Relaxed crystal structures

Zn2TeO5 (C2/c), relaxed in r2SCAN+rVV10:
{"group": "C2/c", "cell": {"a": 10.235, "b": 5.177, "c": 7.147, "beta": 111.04}, "sites": [["Zn", "8f", 0.141, 0.4851, 0.2383], ["Te", "4a", 0, 0, 0], ["O", "4e", 0, 0.8281, 0.25], ["O", "8f", 0.0832, 0.3154, 0.4613], ["O", "8f", 0.1777, 0.148, 0.1358]]}
